Relaxed structures: amorphous C37Si27N23H13 at 2.996 g/cm³

A learned potential made each cell by melting and quenching, and DFT then relaxed it at 0 K.

A cell of the glass, at a fixed density (C41H14N26Si30), relaxed in r2SCAN+rVV10:
111
Lattice="9.8291 0 0 0 9.8291 0 0 0 9.8291" pbc="T T T"
C 1.268 1.893 0.106
C 1.197 3.393 0.159
C 8.403 2.125 0.303
Si 4.869 2.751 0.265
C 2.509 1.191 0.434
N 6.362 7.391 0.442
Si 0.939 6.569 0.515
H 2.123 3.761 0.575
Si 7.913 7.923 0.637
C 8.689 3.373 0.942
C 0.041 3.993 0.917
H 5.099 8.775 0.876
Si 7.134 4.199 1.095
C 3.594 1.829 1.191
N 4.096 6.287 1.332
C 4.146 9.122 1.264
Si 8.383 0.736 1.407
C 1.323 1.176 1.496
C 0.277 0.131 1.635
C 0.2 5.309 1.629
C 5.865 3.047 1.771
Si 5.79 6.51 1.826
N 1.596 7.536 1.802
C 4.228 0.641 2.012
N 7.203 5.575 2.098
Si 3.29 7.691 2.065
H 1.141 5.216 2.181
C 2.949 2.679 2.256
N 8.564 7.846 2.365
N 7.175 0.342 2.542
C 1.817 2.014 2.614
Si 0.466 8.516 2.635
Si 5.794 1.387 2.743
C 5.072 3.829 2.788
Si 8.66 6.026 2.804
H 3.561 0.545 2.869
H 0.297 3.724 2.874
C 3.624 3.755 2.938
H 7.752 3.398 3.287
N 5.923 7.518 3.258
Si 7.208 8.649 3.368
C 3.038 4.628 3.837
N 3.375 7.909 3.782
C 1.217 2.243 3.923
C 0.646 3.604 3.879
H 1.231 5.648 3.879
C 5.825 4.048 3.961
C 7.169 3.819 4.104
C 1.631 4.708 4.304
N 0.776 8.612 4.311
N 5.595 1.245 4.534
H 8.769 2.067 4.527
H 9.568 3.707 4.466
Si 4.728 7.111 4.452
C 3.998 5.34 4.741
C 8.77 6.375 4.706
Si 2.433 8.809 4.844
H 7.681 6.3 4.899
N 2.704 0.697 4.972
C 1.459 1.464 5.025
C 5.003 4.304 5.101
C 7.705 9.035 5.068
Si 4.087 1.921 5.202
Si 9.283 8.109 5.277
C 7.777 3.749 5.416
Si 7.044 0.948 5.498
C 8.335 2.32 5.504
H 3.448 5.658 5.636
C 1.431 4.959 5.81
Si 9.352 5.015 5.834
H 1.64 6.016 6.035
N 5.17 7.822 5.968
C 0.733 1.546 6.301
C 5.531 4.3 6.418
N 2.545 8.048 6.413
C 9.407 2.267 6.511
Si 6.67 8.444 6.488
H 1.975 3.069 6.565
C 6.873 4.076 6.554
N 4.173 2.068 6.942
C 2.15 4.096 6.885
N 9.729 8.188 6.957
N 6.515 0.296 7.09
Si 4.029 7.849 7.267
Si 4.004 3.783 7.422
Si 1.429 8.86 7.422
C 1.315 0.919 7.522
N 9.25 5.433 7.611
H 2.34 1.256 7.691
N 7.224 7.343 7.689
Si 5.007 0.876 7.776
C 9.207 2.95 7.846
Si 8.902 7.072 7.935
Si 7.863 4.229 8.038
N 4.145 9.316 8.176
Si 0.963 4.254 8.343
N 4.463 6.576 8.349
C 9.022 1.787 8.741
C 0.494 1.09 8.845
Si 6.171 6.44 8.8
Si 7.346 1.066 8.934
N 5.731 1.61 9.114
N 1.729 8.555 9.098
N 4.058 3.984 9.163
N 1.889 5.785 9.207
C 6.82 4.863 9.291
Si 3.572 5.635 9.542
N 9.364 7.435 9.609
Si 3.139 9.44 9.59
Si 0.204 9.276 9.693
N 8.027 9.494 9.826

A cell of the glass, at a fixed density (C41H15N25Si30), relaxed in r2SCAN+rVV10:
111
Lattice="9.8042 0 0 0 9.8042 0 0 0 9.8042" pbc="T T T"
Si 0.251 0.625 0
C 8.197 0.585 0.159
C 7.266 1.569 0.225
Si 2.234 8.055 0.169
C 5.309 8.387 0.312
H 4.522 2.537 0.409
C 4.081 0.615 0.472
C 1.22 2.069 0.663
C 3.681 1.967 0.819
C 0.406 3.306 0.769
N 1.003 9.107 0.782
N 8.493 5.731 0.968
Si 0.524 5.836 1.047
C 5.996 7.282 1.017
C 7.533 2.786 1.116
C 4.901 9.549 1.11
H 8.559 8.054 1.186
H 3.218 7.907 1.262
N 1.249 4.317 1.387
H 6.603 7.771 1.804
C 8.952 2.863 1.863
Si 5.91 3.509 1.859
Si 9.787 8.387 1.933
C 1.217 1.719 2.135
C 3.533 2.41 2.179
N 0.763 6.904 2.335
Si 5.034 6.214 2.438
Si 2.605 4.067 2.489
C 9.756 1.814 2.594
H 0.011 4.529 2.642
N 6.243 5.019 2.626
N 3.343 5.674 2.569
C 5.148 9.621 2.582
Si 7.885 5.436 2.71
H 6.077 9.061 2.757
C 8.902 3.99 2.902
C 2.445 1.716 2.984
C 4.759 2.469 3.072
H 6.537 1.284 3.188
N 9.206 9.086 3.339
H 2.753 0.748 3.381
C 5.476 1.104 3.379
Si 2.086 6.694 3.369
N 5.132 7.147 3.842
Si 4.141 8.593 3.839
N 2.464 8.275 3.918
Si 9.378 0.83 4.043
C 2.501 2.871 4.014
N 8.444 6.406 4.013
C 9.224 3.813 4.345
H 0.359 3.278 4.427
C 3.961 2.888 4.474
Si 8.762 8 4.569
N 1.549 5.711 4.679
N 8.011 1.414 4.846
H 4.931 4.894 4.84
C 5.352 0.757 4.933
H 1.841 2.858 4.874
Si 9.619 5.48 4.988
N 7.343 8.579 5.222
N 0.699 0.584 5.272
C 4.2 4.238 5.313
Si 5.935 7.631 5.288
Si 1.765 8.993 5.41
C 4.808 9.127 5.445
C 4.36 1.733 5.53
Si 8.255 2.924 5.553
Si 6.963 0.385 5.67
Si 2.759 5.31 5.837
N 0.179 7.921 5.758
C 3.243 0.828 6.146
N 6.839 3.682 6.138
Si 5.195 3.145 6.482
N 6.093 6.429 6.511
N 9.53 2.771 6.704
C 9.025 5.5 6.75
N 3.425 6.833 6.717
C 3.978 9.409 6.67
Si 0.618 1.332 6.802
C 2.902 8.281 6.81
H 2.526 2.693 6.931
Si 7.219 5.187 6.933
C 2.409 1.63 7.151
N 1.932 4.582 7.2
Si 9.518 7.187 7.274
N 7.124 0.603 7.366
Si 0.284 4.173 7.497
Si 4.893 6.737 7.719
N 0 0.352 8.086
C 2.157 8.352 8.107
H 1.671 9.314 8.13
C 4.627 9.586 8.074
N 5.276 2.865 8.21
C 1.231 7.18 8.164
Si 2.516 5.786 8.272
Si 8.216 9.507 8.35
N 8.212 7.771 8.421
Si 5.997 1.292 8.512
C 2.809 1.439 8.543
N 4.195 5.465 8.691
C 5.092 8.324 8.746
C 6.887 5.145 8.756
C 3.694 0.493 8.914
H 9.252 2.666 8.879
C 9.62 3.646 9.211
Si 5.31 4.278 9.267
H 2.57 3.378 9.437
C 1.431 6.459 9.509
Si 7.395 6.732 9.61
C 2.524 2.317 9.713
Si 8.034 4.245 9.797

A cell of the glass, at a fixed density (C41H14N26Si30), relaxed in r2SCAN+rVV10:
111
Lattice="9.8291 0 0 0 9.8291 0 0 0 9.8291" pbc="T T T"
Si 7.523 5.491 0.015
Si 2.205 1.635 0.123
C 2.637 8.524 0.133
C 7.973 2.49 0.176
H 9.689 5.304 0.23
C 0.529 7.282 0.269
Si 9.106 1.084 0.359
C 3.235 0.009 0.485
C 5.368 2.29 0.489
H 8.705 3.265 0.457
C 1.711 6.363 0.753
Si 7.211 8.957 0.821
H 0.085 9.201 0.861
C 2.769 7.41 0.99
C 6.74 2.773 1.121
N 4.084 4.592 1.194
C 0.21 8.271 1.334
C 7.084 4.278 1.513
N 2.432 2.441 1.603
Si 4.095 2.968 1.735
N 7.374 0.377 1.903
N 0.018 1.229 1.923
N 7.337 7.569 1.936
H 1.125 8.475 1.882
H 6.278 4.78 2.037
C 3.599 9.721 2.025
C 3.588 7.247 2.053
H 4.191 0.735 2.357
Si 1.148 5.38 2.44
H 2.64 0.033 2.539
Si 1.056 2.375 2.567
N 0.192 3.901 2.575
Si 3.946 5.576 2.631
Si 6.396 1.678 2.679
Si 8.947 7.81 2.674
C 4.197 8.428 2.68
Si 8.627 0.748 3.003
Si 8.276 3.889 2.986
Si 5.944 7.633 3.045
N 4.889 2.709 3.218
N 0.063 6.477 3.228
H 1.729 8.202 3.214
N 2.542 4.83 3.447
N 5.407 6.016 3.475
C 7.829 2.202 3.791
N 9.023 9.173 3.817
N 1.554 2.019 4.185
N 7.929 5.038 4.221
C 2.146 8.08 4.201
C 3.62 8.389 4.182
Si 5.621 0.141 4.371
H 2.003 7.045 4.485
N 6.413 8.429 4.515
Si 1.993 3.679 4.716
Si 9.279 5.907 4.726
H 4.126 7.577 4.709
Si 6.338 5.337 4.777
Si 4.872 2.743 4.931
C 3.892 9.687 4.952
Si 2.232 0.696 5.149
C 7.405 1.978 5.194
N 1.487 8.947 5.161
H 0.041 2.414 5.348
Si 9.639 8.825 5.366
C 6.103 1.424 5.576
C 0.754 4.774 5.639
N 8.804 7.331 5.556
C 5.64 4.092 5.711
C 3.254 3.043 5.876
Si 7.139 7.738 5.903
C 9.339 2.812 6.19
N 6.42 6.292 6.217
C 8.079 2.207 6.334
Si 4.099 4.593 6.43
C 1.542 5.717 6.408
C 2.903 5.965 6.439
C 9.619 4.067 6.547
Si 3.892 9.488 6.84
N 9.46 9.655 6.897
N 2.288 0.664 7.04
C 5.997 1.461 7.009
H 0.405 7.426 6.977
N 6.891 8.664 7.294
Si 3.253 2.144 7.439
C 0.816 6.523 7.413
C 3.118 7.002 7.411
C 7.329 1.851 7.547
Si 6.258 5.144 7.537
C 8.959 4.763 7.618
C 4.805 1.056 7.702
C 4.137 7.922 7.654
Si 8 9.802 7.813
Si 0.957 9.76 8.016
N 4.655 4.609 8.062
C 9.551 5.856 8.139
C 7.738 4.249 8.318
C 1.931 6.95 8.275
Si 5.782 7.863 8.425
C 7.64 2.815 8.624
N 2.853 2.884 8.916
N 6.368 6.364 8.918
H 1.378 4.967 8.957
C 1.497 8.159 9.036
N 0.718 1.163 9.212
C 2.131 5.696 9.285
H 5.222 2.847 9.388
Si 3.563 4.531 9.368
N 8.367 9.504 9.445
Si 4.903 0.591 9.55
C 9.3 6.229 9.575
N 5.777 8.955 9.769

A cell of the glass, at a fixed density (C41H15N25Si30), relaxed in r2SCAN+rVV10:
111
Lattice="9.8042 0 0 0 9.8042 0 0 0 9.8042" pbc="T T T"
C 7.651 5.047 0.05
Si 5.673 5.288 0.13
N 2.937 1.552 0.164
N 3.532 8.647 0.193
C 6.253 9.779 0.224
C 7.169 2.638 0.274
H 0.127 0.097 0.423
Si 3.769 2.951 0.676
Si 1.908 5.316 0.687
Si 2.975 0.096 1.143
H 7.861 4.891 1.111
C 8.611 7.072 1.327
C 0.307 7.368 1.261
C 6.899 0.126 1.407
N 2.756 4.049 1.427
H 1.56 9.635 1.402
H 0.709 1.476 1.503
C 0.005 2.301 1.628
H 5.005 7.929 1.637
Si 8.014 1.755 1.717
Si 6.132 3.269 1.719
N 5.437 4.85 1.755
H 3.064 7.441 1.839
H 0.497 8.296 1.797
N 4.783 2.269 1.877
H 8.44 6.184 1.914
C 1.191 6.386 2.047
H 8.89 9.064 2.207
C 5.784 7.881 2.381
C 8.237 8.216 2.436
C 6.822 8.919 2.473
C 2.409 7.151 2.663
N 3.623 9.734 2.747
C 0.402 3.072 2.932
Si 2.135 3.604 2.924
C 7.363 3.031 3.053
Si 4.149 1.473 3.247
C 8.159 4.305 3.186
C 9.494 4.367 3.183
Si 4.824 5.462 3.24
H 7.561 5.209 3.3
C 5.849 6.929 3.307
C 0.589 5.648 3.368
C 3.065 6.104 3.57
N 2.738 2.22 3.659
Si 2.401 8.855 3.675
C 1.952 5.12 3.933
C 8.684 7.684 3.883
Si 6.444 0.046 4.11
N 0.998 0.101 4.118
C 0.033 6.717 4.302
N 5.466 1.439 4.35
Si 1.083 1.944 4.438
H 3.339 6.623 4.483
Si 6.327 2.979 4.567
N 5.419 4.453 4.618
Si 7.022 7.198 4.683
N 7.954 0.411 4.808
Si 9.345 9.162 4.782
N 5.954 8.643 5.255
N 2.985 8.693 5.308
C 1.975 4.776 5.382
C 0.603 6.943 5.566
C 1.808 3.323 5.749
Si 5.956 5.603 5.845
N 9.787 1.621 5.932
N 7.247 2.961 6.015
Si 8.128 1.501 6.099
Si 4.385 8.207 6.1
C 1.422 5.924 6.31
N 4.55 6.516 6.267
C 0.216 8.262 6.286
C 2.969 2.786 6.438
Si 1.844 9.457 6.425
Si 3.208 5.487 6.541
C 3.055 1.374 6.746
Si 0.478 2.92 6.887
Si 6.649 9.262 6.85
N 9.317 4.315 7.037
C 3.713 3.786 7.12
C 7.704 7.899 7.215
C 4.349 0.949 7.359
Si 7.708 3.948 7.389
N 6.656 5.261 7.368
C 9.058 7.796 7.403
N 7.473 0.816 7.52
C 4.881 9.316 7.504
H 2.932 7.58 7.603
Si 0.504 5.443 7.918
C 5.036 1.955 8.027
C 4.553 3.286 8.094
N 1.952 9.472 8.115
Si 6.964 6.707 8.349
N 0.698 2.215 8.447
Si 2.096 1.266 8.505
C 9.495 6.94 8.626
H 9.549 9.605 8.553
Si 6.537 1.399 8.915
Si 2.306 7.937 8.946
H 3.675 6.084 9.116
N 5.494 6.886 9.22
C 7.984 3.633 9.256
N 4.697 3.941 9.325
Si 5.043 8.577 9.288
N 0.8 4.629 9.432
N 2.72 6.264 9.378
C 9.547 9.156 9.538
C 8.28 6.517 9.593
C 0.536 7.838 9.602
Si 9.774 3.179 9.69
H 8.51 8.973 9.789

A cell of the glass, at a fixed density (C41H14N26Si30), relaxed in r2SCAN+rVV10:
111
Lattice="9.8291 0 0 0 9.8291 0 0 0 9.8291" pbc="T T T"
C 0.375 5.571 0.044
H 4.765 3.173 0.054
C 2.756 0.484 0.366
C 5.597 3.724 0.466
Si 5.518 0.355 0.624
C 0.299 4.09 0.749
C 0.203 6.815 0.816
N 2.641 7.7 0.755
Si 7.051 2.668 0.936
N 5.757 8.511 0.864
Si 2.04 3.81 1.146
C 3.897 0.946 1.163
Si 8.546 7.713 1.178
Si 3.743 6.546 1.323
C 1.293 7.739 1.337
C 1.646 0.408 1.353
H 5.281 4.213 1.396
C 0.735 9.154 1.388
N 6.528 1.223 1.603
Si 7.904 5.314 1.605
N 2.937 5.154 1.746
C 9.283 9.236 1.802
C 9.322 4.196 2.022
H 9.139 1.498 2.109
C 7.901 3.607 2.162
C 3.411 1.424 2.364
C 7.404 6.828 2.446
H 1.482 7.534 2.412
Si 5.951 7.925 2.438
C 1.974 1.158 2.462
C 8.918 0.56 2.647
N 4.585 7.007 2.759
H 5.694 4.983 2.917
Si 7.145 0.684 3.046
Si 2.473 4.366 3.205
H 5.172 1.777 3.532
C 4.135 2.008 3.495
N 6.155 9.204 3.525
C 1.26 1.105 3.725
C 9.787 0.522 3.849
Si 7.337 3.422 3.819
Si 0.031 4.37 3.753
C 5.963 4.668 3.917
C 7.621 6.605 3.925
H 9.419 7.691 3.895
C 3.746 3.353 3.975
H 2.034 8.22 4.074
H 3.502 9.214 4.087
N 6.943 1.843 4.253
C 1.364 5.24 4.303
Si 4.224 7.045 4.431
C 6.842 5.684 4.59
C 8.644 7.452 4.627
C 2.997 8.374 4.577
C 4.75 4.261 4.721
C 2.08 1.299 4.843
C 3.343 2.045 4.806
N 8.691 3.772 4.831
N 3.964 5.497 5.08
C 9.34 9.807 5.058
Si 6.319 8.998 5.22
C 8.196 8.811 5.325
H 9.133 6.863 5.405
N 5.338 7.672 5.635
Si 2.357 5.425 5.728
Si 6.367 1.976 5.822
C 1.765 0.483 5.953
C 5.322 3.561 5.992
C 6.855 5.535 6.032
N 5.614 0.465 6.131
C 0.457 9.813 6.085
H 0.418 2.391 6.163
Si 2.52 8.637 6.346
Si 3.69 2.801 6.445
Si 9.014 3.11 6.4
H 8.35 8.593 6.373
N 1.986 6.957 6.509
H 7.407 6.279 6.578
C 6.075 4.655 6.713
N 2.555 4.05 6.803
N 7.686 2.064 6.879
Si 5.038 7.25 7.287
Si 4.781 0.385 7.598
N 3.615 1.616 7.68
N 9.077 6.944 7.75
N 9.316 4.039 7.809
Si 0.955 7.071 7.846
N 3.903 8.661 7.764
Si 0.292 0.125 7.896
C 5.626 4.756 8.099
N 6.45 7.691 8.12
N 1.391 8.697 8.313
N 8.513 9.649 8.344
Si 7.507 1.201 8.363
Si 2.799 4.676 8.371
C 4.407 5.67 8.376
N 0.782 1.641 8.562
Si 8.862 5.456 8.623
Si 8.06 8.051 8.602
N 5.915 0.723 8.817
Si 2.462 1.812 8.915
C 1.539 5.783 8.945
Si 9.617 2.945 9.169
C 6.286 4.523 9.285
Si 2.822 8.738 9.265
N 8.133 2.227 9.549
N 2.759 3.36 9.491
H 2.246 6.387 9.507
C 7.371 5.403 9.674
N 4.659 6.391 9.679
Si 6.227 7.104 9.72

A cell of the glass, at a fixed density (C41H15N25Si30), relaxed in r2SCAN+rVV10:
111
Lattice="9.8042 0 0 0 9.8042 0 0 0 9.8042" pbc="T T T"
C 6.609 5.908 0.039
C 1.703 4.978 0.077
C 4.092 6.024 0.108
N 7.976 2.878 0.262
C 2.955 3.102 0.345
H 3.914 7.065 0.316
H 2 7.07 0.453
C 7.131 7.196 0.722
H 9.106 8.618 0.745
Si 0.47 9.497 0.691
H 6.497 5.123 0.806
Si 7.895 1.287 0.906
C 5.09 8.706 1.064
C 8.928 5.444 1.23
H 2.519 0.959 1.31
C 4.109 5.38 1.441
C 3.349 3.964 1.471
C 2.051 7.295 1.52
C 6.146 8.016 1.54
C 1.988 8.789 1.483
N 9.506 0.952 1.604
C 2.066 4.918 1.628
C 8.236 6.67 1.587
C 2.878 9.771 1.569
Si 5.104 1.623 1.748
Si 8.18 3.889 1.657
H 1.03 7.048 1.836
C 4.313 9.696 1.945
C 2.864 6.105 2.137
N 6.796 1.499 2.194
H 8.235 9.124 2.164
C 4.219 3.158 2.496
Si 0.445 4.996 2.473
N 9.611 3.434 2.6
C 8.682 7.223 2.731
Si 5.291 4.704 2.809
Si 0.279 1.891 2.895
C 6.518 8.269 2.947
C 8.02 8.522 3.041
H 4.349 9.408 3
C 7.062 4.168 3.167
H 6.051 9.212 3.21
N 1.859 1.605 3.545
C 9.562 6.345 3.621
Si 6.947 2.298 3.717
Si 3.197 2.767 3.916
Si 3.049 5.85 3.986
N 4.771 5.814 4.088
N 8.671 1.601 4.261
Si 8.107 5.252 4.338
Si 5.829 7.155 4.284
N 2.407 4.265 4.41
Si 8.627 9.618 4.392
N 0.469 9.203 4.631
C 5.713 1.649 4.783
Si 0.67 7.462 4.786
N 2.376 7.212 4.853
Si 1.576 0.73 5.019
N 7.153 6.464 5.141
N 5.111 8.429 5.156
C 4.465 2.284 5.372
N 8.829 4.203 5.539
Si 6.003 0.085 5.646
Si 3.53 8.225 5.709
N 7.643 9.274 5.738
N 2.936 0.023 5.754
Si 9.124 2.499 5.794
N 1.025 2.248 5.887
Si 1.969 3.74 6.025
N 9.419 7.027 6.313
Si 7.709 7.61 6.281
C 4.608 3.353 6.399
H 6.209 4.766 6.374
N 1.402 5.182 6.728
Si 9.526 5.239 6.719
Si 3.82 1.126 6.807
C 3.449 3.685 7.035
H 1.593 9.749 6.955
C 5.765 4.04 7.069
N 3.819 7.3 7.111
N 5.359 0.444 7.196
N 8.465 1.945 7.304
H 6.565 3.344 7.342
C 0.69 9.437 7.417
Si 2.416 6.396 7.582
Si 0.599 7.707 7.683
N 6.864 7.658 7.719
Si 8.812 0.258 7.816
C 3.743 4.512 8.169
C 5.079 4.749 8.206
N 8.98 4.672 8.212
Si 5.208 7.475 8.166
C 2.915 1.402 8.439
Si 8.942 3.003 8.635
C 1.503 1.46 8.697
C 0.626 0.329 8.759
Si 5.71 0.469 8.874
C 2.953 5.454 9.048
N 9.484 7.203 8.981
Si 7.95 8.254 9.042
C 0.896 2.661 9.052
C 5.342 5.898 9.081
H 7.365 5.54 9.16
H 3.727 9.032 9.248
C 3.627 2.16 9.413
C 4.785 8.795 9.422
N 7.317 0.242 9.48
H 5.641 2.882 9.523
Si 9.76 5.616 9.479
C 5.065 1.964 9.698
C 1.721 3.53 9.675
